Relaxed structures: PtAl with Zn on 1 of 12 Pt sites

The cell and atoms relaxed within their starting symmetry. The learned potential PET-MAD chose the sites of any additives.

The crystal (Al12Pt11Zn), relaxed in r2SCAN:
{"group": "P3", "cell": {"a": 6.905, "c": 8.486}, "sites": [["Al", "1a", 0, 0, 0.1718], ["Al", "1b", "1/3", "2/3", 0.839], ["Al", "1c", "2/3", "1/3", 0.5121], ["Al", "3d", 0.1059, 0.4106, 0.3796], ["Al", "3d", 0.2834, 0.0424, 0.726], ["Al", "3d", 0.437, 0.0626, 0.0556], ["Pt", "1b", "1/3", "2/3", 0.151], ["Pt", "1c", "2/3", "1/3", 0.8254], ["Pt", "3d", 0.042, 0.7695, 0.9473], ["Pt", "3d", 0.0657, 0.6494, 0.6102], ["Pt", "3d", 0.3846, 0.2771, 0.2865], ["Zn", "1a", 0, 0, 0.4849]]}
